Relaxed crystal structures

TaBeGa (Imma), relaxed in r2SCAN:
{"group": "Imma", "cell": {"a": 4.764, "b": 4.919, "c": 6.76}, "sites": [["Ta", "4e", 0, 0.25, 0.3772], ["Ga", "4a", 0, 0, 0], ["Be", "4d", 0.25, 0.25, 0.75]]}

TaBeZn (Imma), relaxed in r2SCAN:
{"group": "Imma", "cell": {"a": 4.792, "b": 4.832, "c": 6.738}, "sites": [["Ta", "4e", 0, 0.25, 0.3776], ["Zn", "4a", 0, 0, 0], ["Be", "4d", 0.25, 0.25, 0.75]]}
